Relaxed structures from a DFT study of Ga on Al's site at the threading screw (c-type) dislocation in AlN (P63mc)

They can include metastable forms and reference structures, such as a clean host or a free molecule. Learned potentials proposed many of the starting structures, and made any amorphous part.

The defect in the dipole's cell (Al335GaN336), relaxed in r2SCAN:
672
Lattice="17.0646 -18.8737 2.4891 20.2065 18.8737 -2.4891 0 0 9.9566" pbc="T T T"
N 26.644 11.683 -1.417
N 17.379 11.67 -1.333
N 15.847 14.323 -1.324
N 20.46 11.692 -1.207
N 23.553 11.694 -1.236
N 18.911 14.404 -1.104
N 22.007 14.403 -1.051
Al 14.23 9.886 -1.024
Al 26.671 9.881 -0.872
Al 15.802 7.221 -0.824
Al 17.353 9.881 -0.767
Al 15.798 12.536 -0.828
N 20.451 17.109 -0.799
Al 25.117 7.189 -0.744
Al 20.454 9.886 -0.655
Al 23.561 9.888 -0.69
Al 25.118 12.579 -0.676
Al 17.349 4.503 -0.555
Al 18.901 7.189 -0.647
Al 22.009 7.189 -0.62
Al 18.899 12.583 -0.626
Al 22.008 12.584 -0.575
Al 20.455 4.496 -0.464
Al 23.574 4.492 -0.518
Al 17.34 15.27 -0.521
Al 20.452 15.277 -0.393
Al 18.906 1.808 -0.229
Al 22.02 1.805 -0.219
N 4.912 4.508 -0.109
N 31.217 1.876 -0.002
Al 23.53 -0.884 0.117
Al 1.799 0.885 0.087
Al 4.896 0.884 0.088
Al 35.958 0.882 0.134
N 7.979 4.615 0.095
Al 14.121 -0.922 0.2
Al 7.938 0.929 0.249
N 9.333 2.075 0.172
N 32.837 4.524 0.216
Al 26.575 -0.927 0.301
Al 32.771 0.93 0.266
N 9.597 7.206 0.401
Al 15.771 -3.578 0.496
Al 25.081 -3.596 0.531
Al 6.452 3.597 0.48
N 11.155 9.89 0.543
N 11.068 -4.499 0.601
N 11.159 4.503 0.588
N 29.792 -4.505 0.669
Al 11.063 1.5 0.673
N 29.716 4.502 0.688
Al 12.668 -3.527 0.825
Al 29.7 -1.493 0.761
Al 7.978 6.349 0.807
N 12.709 7.203 0.759
Al 26.601 -6.345 0.894
Al 28.077 -3.772 0.95
Al 31.319 3.532 0.906
Al 9.447 3.772 0.881
N 28.189 7.192 0.883
N 14.259 9.898 0.878
N 12.873 1.961 1.039
N 26.633 9.877 1.027
N 7.978 -4.485 1.056
N 31.509 -1.958 1.113
N 26.624 4.481 1.126
N 14.282 4.553 1.097
N 15.817 7.21 1.077
N 17.362 9.9 1.132
N 15.805 12.601 1.067
Al 11.132 -6.283 1.18
N 9.561 -1.736 1.222
Al 11.117 6.303 1.166
N 25.084 7.186 1.152
N 20.451 9.895 1.246
N 23.542 9.895 1.21
N 25.091 12.596 1.227
Al 9.573 -8.988 1.321
Al 29.741 -6.3 1.269
N 4.901 -4.475 1.345
N 28.217 1.721 1.277
N 17.347 4.473 1.344
Al 29.781 6.282 1.285
N 18.902 7.182 1.253
N 21.995 7.184 1.281
Al 12.672 8.997 1.317
N 18.905 12.607 1.273
N 21.997 12.602 1.324
N 20.444 4.472 1.437
N 23.544 4.475 1.385
N 17.347 15.313 1.37
Al 9.565 -3.617 1.511
N 6.428 -1.774 1.527
Al 28.222 8.982 1.468
Al 14.221 11.688 1.472
N 20.447 15.304 1.505
Al 8.017 -6.299 1.552
Al 31.333 -3.681 1.63
N 34.41 -1.747 1.627
N 15.771 1.748 1.58
N 25.067 1.774 1.572
Al 28.213 3.605 1.575
Al 12.704 3.681 1.558
Al 14.236 6.343 1.575
Al 26.664 6.294 1.639
Al 15.787 9.006 1.62
N 3.349 -1.769 1.667
N 18.881 1.768 1.672
N 21.986 1.769 1.682
Al 25.106 8.982 1.718
Al 17.338 11.69 1.745
Al 26.652 11.652 1.666
Al 15.76 14.391 1.731
Al 17.335 6.296 1.813
Al 18.893 8.988 1.799
Al 22.001 8.988 1.834
Al 23.554 11.683 1.841
Al 6.468 -3.609 1.915
Al 15.773 3.606 1.915
Al 20.445 6.292 1.913
Al 23.554 6.293 1.863
Al 20.445 11.686 1.869
N 17.305 -0.931 1.993
N 20.427 -0.924 1.985
N 23.532 -0.931 2.023
N 1.794 0.926 1.988
N 4.898 0.931 1.994
N 35.944 0.934 2.029
Al 25.109 3.608 1.966
Al 18.88 14.384 1.971
Al 21.999 14.379 2.025
Al 3.357 -3.6 2.074
N 14.097 -0.976 2.12
N 7.944 0.942 2.114
Al 18.885 3.6 2.076
Al 21.996 3.6 2.092
Al 7.881 -0.885 2.223
N 26.577 -0.941 2.167
Al 32.784 -0.941 2.244
Al 10.67 -0.716 2.203
Al 14.138 0.946 2.188
N 32.741 0.979 2.183
N 18.866 -14.375 2.33
N 18.874 -3.61 2.262
N 21.988 -3.612 2.283
Al 4.891 -0.91 2.335
Al 29.296 0.705 2.296
Al 17.317 0.91 2.338
Al 26.519 0.886 2.273
Al 20.434 17.07 2.272
N 15.745 -14.371 2.423
N 20.43 -6.294 2.442
N 15.754 -3.617 2.391
N 25.099 -3.622 2.436
Al 1.797 -0.908 2.374
Al 35.956 -0.907 2.373
Al 20.431 0.91 2.372
Al 23.527 0.91 2.363
N 10.973 1 2.434
N 6.471 3.622 2.385
N 17.315 -11.686 2.514
N 20.425 -11.678 2.484
N 18.874 -8.988 2.521
N 17.32 -6.297 2.494
N 23.545 -6.303 2.54
N 29.617 -1.013 2.535
N 23.522 -11.647 2.605
N 15.768 -8.998 2.633
N 21.981 -8.978 2.554
N 14.203 -11.669 2.693
N 25.099 -8.997 2.736
N 14.209 -6.337 2.692
N 12.638 -3.68 2.731
Al 15.743 -1.767 2.73
Al 18.872 -1.781 2.668
Al 21.979 -1.782 2.688
Al 3.349 1.783 2.673
N 9.552 3.698 2.741
N 8.024 6.327 2.707
N 26.645 -6.328 2.793
N 28.177 -3.705 2.807
Al 25.062 -1.786 2.818
Al 6.432 1.787 2.773
Al 34.383 1.77 2.783
N 31.284 3.679 2.814
Al 17.316 -15.294 2.873
Al 20.419 -15.294 2.854
N 12.643 -8.988 2.887
Al 20.43 -4.477 2.917
Al 14.211 -15.291 3.042
Al 18.875 -12.596 3.032
N 11.077 -11.674 2.998
Al 17.33 -4.477 2.969
Al 23.531 -4.484 3.005
Al 9.491 1.852 3.045
Al 4.905 4.486 2.966
Al 15.774 -12.593 3.135
Al 21.969 -12.587 3.079
Al 17.334 -9.897 3.145
Al 20.427 -9.887 3.108
Al 18.882 -7.183 3.072
Al 21.976 -7.177 3.101
N 11.084 -6.3 3.081
Al 28.111 -1.863 3.11
N 11.159 6.279 3.067
Al 23.513 -9.871 3.224
N 9.534 -8.987 3.219
Al 15.792 -7.202 3.195
N 29.778 -6.282 3.17
Al 14.244 -4.536 3.178
Al 7.975 4.524 3.226
N 29.735 6.302 3.187
N 12.71 8.974 3.218
Al 14.232 -9.885 3.327
Al 25.068 -7.2 3.282
Al 26.6 -4.524 3.296
Al 12.727 -1.957 3.317
Al 32.89 4.537 3.253
Al 12.673 -12.577 3.381
N 9.423 -3.723 3.381
Al 31.36 1.956 3.397
N 28.067 3.721 3.448
N 28.191 8.992 3.368
N 14.263 11.677 3.37
Al 26.632 -9.878 3.475
Al 12.68 -7.199 3.479
N 7.956 -6.329 3.452
N 31.293 -3.529 3.524
N 12.671 3.525 3.456
N 14.251 6.274 3.469
N 26.608 6.331 3.541
Al 9.565 7.194 3.472
N 15.809 8.978 3.518
Al 11.123 -9.893 3.625
Al 28.184 -7.189 3.585
N 25.081 8.996 3.619
Al 11.124 9.89 3.624
N 17.366 11.683 3.641
N 26.635 11.672 3.567
N 15.83 14.389 3.615
Al 11.101 -4.511 3.667
Al 11.074 4.498 3.685
N 17.349 6.269 3.712
N 18.906 8.977 3.698
N 21.997 8.985 3.736
N 23.548 11.7 3.742
Al 9.567 -7.207 3.838
Al 29.698 -4.498 3.766
N 6.426 -3.575 3.825
N 10.963 -1.373 3.799
N 15.788 3.563 3.806
Al 29.741 4.51 3.75
N 20.445 6.273 3.813
N 23.535 6.279 3.765
Al 12.663 7.191 3.849
N 20.456 11.692 3.77
N 29.597 1.37 3.886
N 25.071 3.576 3.876
N 18.909 14.399 3.874
N 22.008 14.405 3.927
N 3.337 -3.572 3.974
N 18.887 3.573 3.974
N 21.983 3.572 3.992
Al 28.216 7.204 3.952
Al 14.226 9.886 3.956
N 7.901 -0.868 4.07
N 14.129 0.867 4.103
N 26.538 0.866 4.121
Al 26.662 9.878 4.11
Al 15.788 12.576 4.127
Al 7.966 -4.593 4.172
Al 9.286 -2.054 4.205
N 4.877 -0.876 4.234
N 32.759 -0.864 4.153
N 17.311 0.877 4.23
Al 14.2 4.488 4.15
Al 26.609 4.592 4.24
Al 15.777 7.192 4.153
Al 25.091 7.219 4.236
Al 17.34 9.883 4.206
N 20.467 17.106 4.173
Al 31.075 -1.754 4.282
N 1.787 -0.878 4.272
N 35.941 -0.874 4.265
N 20.427 0.88 4.27
N 23.515 0.876 4.263
Al 12.466 1.767 4.26
Al 27.916 2.054 4.272
Al 18.886 7.188 4.328
Al 20.446 9.887 4.323
Al 23.552 9.897 4.289
Al 25.117 12.583 4.303
Al 4.899 -4.502 4.424
Al 17.316 4.494 4.42
Al 21.995 7.194 4.359
Al 18.896 12.58 4.351
Al 22.005 12.586 4.403
Al 20.434 4.497 4.513
Al 23.539 4.502 4.463
Al 17.344 15.266 4.455
N 15.809 -1.823 4.625
N 18.898 -1.81 4.567
N 22.011 -1.81 4.588
Al 34.341 -1.799 4.647
N 3.376 1.81 4.573
Al 15.711 1.803 4.6
Al 20.456 15.276 4.582
Al 6.429 -1.808 4.663
N 25.145 -1.811 4.72
N 6.514 1.809 4.675
Al 18.864 1.807 4.742
Al 25.063 1.807 4.707
N 34.438 1.827 4.68
N 17.31 -15.259 4.773
N 20.424 -15.261 4.754
N 20.446 -4.497 4.818
Al 3.341 -1.807 4.75
Al 21.977 1.807 4.766
N 14.192 -15.254 4.938
N 18.876 -12.577 4.932
N 17.335 -4.505 4.869
N 23.569 -4.501 4.908
N 9.696 1.857 4.902
N 4.937 4.498 4.869
N 15.761 -12.573 5.035
N 21.985 -12.57 4.981
N 17.33 -9.895 5.045
N 20.437 -9.882 5.009
N 18.887 -7.193 4.973
N 21.998 -7.186 5.002
N 28.311 -1.871 4.959
N 23.543 -9.875 5.124
N 15.79 -7.225 5.094
N 14.269 -4.612 5.074
N 12.914 -2.072 5.15
Al 17.352 -0.882 5.065
Al 20.449 -0.884 5.063
Al 23.562 -0.882 5.109
Al 1.816 0.885 5.065
Al 4.931 0.881 5.077
Al 35.988 0.885 5.099
N 8.056 4.515 5.117
N 32.908 4.618 5.149
Al 17.306 -17.09 5.177
N 14.211 -9.875 5.225
N 25.111 -7.203 5.18
N 26.686 -4.521 5.187
Al 14.309 -0.926 5.227
Al 26.754 -0.927 5.235
Al 8.126 0.923 5.178
N 31.539 2.069 5.239
N 12.651 -12.535 5.272
Al 18.894 -3.577 5.342
Al 32.943 0.925 5.289
Al 18.872 -14.394 5.408
N 26.669 -9.888 5.374
N 12.65 -7.203 5.381
Al 21.998 -3.579 5.36
N 9.611 7.194 5.37
Al 15.769 -14.394 5.502
N 11.091 -9.886 5.526
N 28.236 -7.203 5.483
Al 20.438 -6.276 5.521
Al 15.796 -3.594 5.457
Al 25.104 -3.581 5.526
Al 6.477 3.58 5.474
N 11.158 9.883 5.523
Al 17.332 -11.696 5.592
Al 20.426 -11.687 5.562
Al 18.885 -8.985 5.598
Al 21.978 -8.975 5.635
Al 17.343 -6.285 5.568
Al 23.54 -6.278 5.622
N 11.089 -4.5 5.566
N 11.179 4.5 5.579
Al 23.513 -11.67 5.692
Al 15.798 -9.001 5.713
N 9.538 -7.198 5.739
N 29.804 -4.505 5.66
Al 11.184 -1.498 5.651
Al 29.801 1.522 5.744
N 29.726 4.502 5.652
N 12.706 7.19 5.746
Al 14.236 -11.672 5.766
Al 25.081 -8.987 5.815
Al 14.27 -6.346 5.785
Al 9.579 3.528 5.803
Al 8.018 6.294 5.778
Al 26.641 -6.294 5.866
Al 12.801 -3.769 5.86
Al 28.204 -3.527 5.876
Al 31.442 3.775 5.938
N 28.186 7.209 5.854
N 14.261 9.881 5.855
Al 12.679 -8.993 5.965
N 9.374 -1.958 6.017
N 14.269 4.485 6.033
N 15.811 7.187 6.049
N 26.644 9.901 6.009
N 15.844 12.545 6.028
Al 11.124 -11.679 6.083
Al 11.13 -6.3 6.145
N 7.965 -4.549 6.076
N 27.99 1.967 6.083
N 26.604 4.558 6.146
N 25.078 7.213 6.136
N 17.369 9.875 6.106
N 31.34 -1.745 6.229
N 12.685 1.737 6.199
Al 11.115 6.283 6.157
N 18.904 7.176 6.23
N 20.455 9.891 6.224
N 23.544 9.905 6.189
N 25.104 12.608 6.202
Al 9.574 -8.99 6.296
Al 29.736 -6.284 6.259
N 4.9 -4.469 6.324
N 17.347 4.475 6.322
Al 29.777 6.303 6.252
N 21.996 7.184 6.26
Al 12.675 8.986 6.295
N 18.917 12.595 6.253
N 22.006 12.604 6.303
N 20.448 4.471 6.415
N 23.542 4.474 6.363
Al 28.228 8.998 6.447
Al 14.237 11.669 6.439
N 17.382 15.298 6.364
Al 9.543 -3.678 6.537
N 15.819 1.775 6.504
Al 12.682 3.618 6.489
Al 14.231 6.299 6.528
N 20.47 15.303 6.481
Al 8.011 -6.339 6.554
Al 31.304 -3.62 6.556
N 34.453 -1.772 6.551
N 6.477 -1.745 6.559
N 25.106 1.749 6.604
N 18.898 1.77 6.644
Al 28.178 3.685 6.616
Al 26.656 6.344 6.642
Al 15.788 8.987 6.593
Al 26.676 11.687 6.644
N 3.365 -1.765 6.651
N 22.002 1.767 6.667
Al 25.109 9.005 6.702
Al 17.36 11.655 6.722
Al 15.842 14.286 6.728
Al 17.337 6.294 6.791
Al 23.557 6.295 6.841
Al 18.901 8.979 6.777
Al 22.006 8.989 6.813
Al 20.458 11.682 6.848
Al 23.565 11.692 6.82
Al 6.474 -3.603 6.894
Al 15.779 3.61 6.892
Al 25.112 3.606 6.946
Al 20.449 6.289 6.892
N 17.35 -0.93 6.971
N 20.454 -0.925 6.964
N 23.575 -0.932 7.004
N 1.819 0.926 6.965
N 4.942 0.932 6.972
N 35.985 0.933 7.005
Al 18.913 14.372 6.952
Al 22.018 14.38 7.004
N 17.325 -17.06 7.076
Al 3.361 -3.597 7.056
N 14.304 -0.94 7.092
N 8.15 0.978 7.099
Al 18.891 3.601 7.051
Al 22.002 3.598 7.074
N 18.89 -3.611 7.242
N 26.779 -0.974 7.153
Al 8.11 -0.944 7.167
Ga 30.222 -0.665 7.218
Al 11.576 0.719 7.181
Al 14.366 0.886 7.201
Al 26.731 0.944 7.224
N 32.934 0.939 7.157
N 18.88 -14.375 7.309
N 22.004 -3.613 7.26
Al 4.93 -0.908 7.317
Al 33.004 -0.89 7.261
Al 35.993 -0.908 7.344
Al 17.356 0.911 7.312
Al 23.562 0.908 7.349
Al 20.476 17.068 7.256
N 15.767 -14.363 7.402
N 20.439 -6.297 7.421
N 15.778 -3.62 7.363
N 25.122 -3.618 7.421
N 11.275 -0.998 7.412
Al 1.816 -0.908 7.352
Al 20.45 0.909 7.351
N 6.492 3.618 7.369
N 17.326 -11.682 7.492
N 20.437 -11.683 7.464
N 18.882 -8.989 7.499
N 21.991 -8.986 7.534
N 17.33 -6.3 7.469
N 23.554 -6.301 7.521
N 23.547 -11.677 7.589
N 15.777 -8.988 7.613
Al 18.899 -1.781 7.65
N 29.861 1.09 7.552
Al 3.375 1.783 7.647
N 14.225 -11.64 7.666
N 25.106 -9.002 7.712
N 14.226 -6.323 7.686
N 12.696 -3.695 7.719
Al 22.006 -1.783 7.663
Al 6.503 1.769 7.709
N 9.608 3.681 7.708
N 8.037 6.336 7.67
Al 20.435 -15.295 7.831
N 26.664 -6.336 7.757
N 28.24 -3.671 7.782
Al 15.816 -1.784 7.751
Al 25.136 -1.768 7.754
Al 34.455 1.787 7.801
N 31.346 3.715 7.795
Al 17.33 -15.293 7.852
N 12.647 -8.979 7.865
Al 17.344 -4.483 7.944
Al 20.442 -4.479 7.895
Al 4.917 4.478 7.948
Al 14.232 -15.275 8.005
Al 18.884 -12.596 8.011
N 11.088 -11.662 7.986
N 11.089 -6.275 8.047
Al 23.545 -4.479 7.987
Al 12.757 -1.85 8.023
Al 15.784 -12.585 8.109
Al 21.981 -12.596 8.061
Al 17.34 -9.894 8.125
Al 20.433 -9.89 8.087
Al 18.889 -7.185 8.051
Al 21.984 -7.181 8.079
Al 31.416 1.878 8.108
N 11.162 6.299 8.058
Al 23.526 -9.888 8.2
N 9.539 -8.968 8.198
Al 15.803 -7.196 8.182
N 29.784 -6.3 8.161
Al 14.273 -4.52 8.205
Al 26.634 -4.531 8.225
Al 8.003 4.537 8.155
N 29.74 6.285 8.152
N 12.713 8.984 8.195
Al 14.242 -9.867 8.307
Al 25.08 -7.202 8.252
Al 9.52 1.958 8.295
Al 32.922 4.533 8.282
N 28.196 8.981 8.347
N 14.269 11.672 8.34
Al 12.711 -12.524 8.367
N 7.997 -6.27 8.449
N 31.446 -3.711 8.428
N 9.576 -3.522 8.435
Al 28.169 -1.943 8.358
N 12.824 3.724 8.358
N 14.291 6.328 8.43
Al 26.635 -9.89 8.451
Al 12.684 -7.188 8.452
N 28.225 3.531 8.509
N 26.649 6.277 8.537
Al 9.566 7.197 8.455
N 15.822 8.994 8.494
Al 11.126 -9.877 8.606
Al 28.189 -7.196 8.568
Al 11.146 4.511 8.645
N 25.095 8.982 8.599
Al 11.122 9.884 8.601
Al 11.174 -4.494 8.664
Al 29.774 -4.508 8.726
N 17.364 6.278 8.693
N 23.55 6.27 8.74
N 18.915 8.974 8.678
N 22.004 8.981 8.713
Al 9.585 -7.186 8.829
N 6.459 -3.56 8.785
N 11.284 1.374 8.778
N 15.821 3.576 8.802
N 25.106 3.563 8.837
Al 29.819 4.501 8.751
N 20.458 6.272 8.792
Al 12.68 7.205 8.815
N 29.916 -1.347 8.87
Al 28.233 7.19 8.942
N 3.359 -3.57 8.954
N 14.346 0.869 9.048
N 18.91 3.573 8.951
N 22.007 3.571 8.972
Al 8.048 -4.485 9.13
N 8.118 -0.864 9.082
N 32.98 -0.87 9.108
N 26.762 0.867 9.136
Al 14.281 4.594 9.149
Al 9.782 -1.765 9.24
N 4.936 -0.874 9.21
N 36.003 -0.874 9.244
N 17.37 0.878 9.212
N 20.46 0.88 9.249
N 23.577 0.876 9.242
Al 12.961 2.055 9.183
Al 26.693 4.485 9.2
Al 31.592 -2.045 9.257
N 1.82 -0.878 9.25
Al 28.452 1.746 9.268
Al 4.931 -4.49 9.399
N 3.35 1.812 9.546
Al 6.536 -1.8 9.579
N 18.871 -1.808 9.55
N 21.986 -1.812 9.562
N 6.438 1.825 9.604
Al 15.818 1.809 9.641
Al 25.178 1.801 9.625
N 20.437 -15.261 9.731
Al 3.383 -1.804 9.722
N 15.732 -1.807 9.653
N 25.077 -1.826 9.65
Al 34.456 -1.809 9.688
N 34.376 1.813 9.702
N 17.323 -15.259 9.753
N 17.31 -4.497 9.847
N 20.432 -4.497 9.796
N 14.213 -15.25 9.909
N 18.878 -12.575 9.911
N 23.545 -4.508 9.887
N 12.55 -1.855 9.881
N 15.766 -12.567 10.01
N 21.989 -12.576 9.96
N 17.323 -9.884 10.025
N 20.432 -9.883 9.988
N 18.875 -7.189 9.952
N 21.987 -7.19 9.979
Al 20.431 -0.884 10.041
N 23.536 -9.882 10.098
N 15.766 -7.194 10.079
N 26.611 -4.616 10.121
N 14.19 -4.513 10.096
Al 17.316 -0.88 10.055
Al 17.332 -17.089 10.158
N 14.21 -9.868 10.206
N 25.087 -7.23 10.151
N 27.975 -2.073 10.2
N 12.668 -12.539 10.265
Al 18.877 -3.576 10.319
Al 21.982 -3.579 10.338
Al 18.881 -14.393 10.386
N 26.665 -9.889 10.353
N 12.636 -7.193 10.35
Al 15.782 -14.386 10.477
Al 20.428 -11.688 10.54
N 11.091 -9.883 10.503
N 28.223 -7.208 10.47
Al 20.429 -6.275 10.498
Al 17.333 -11.689 10.57
Al 18.881 -8.982 10.577
Al 21.974 -8.977 10.61
Al 17.332 -6.276 10.551
Al 23.528 -6.286 10.595
Al 23.517 -11.674 10.662
Al 15.788 -8.982 10.693
N 9.541 -7.191 10.726
Al 14.244 -11.666 10.753
Al 25.07 -9.002 10.792
Al 14.229 -6.292 10.758
Al 12.677 -8.982 10.943
Al 11.127 -11.679 11.056
N 17.301 -17.062 12.058
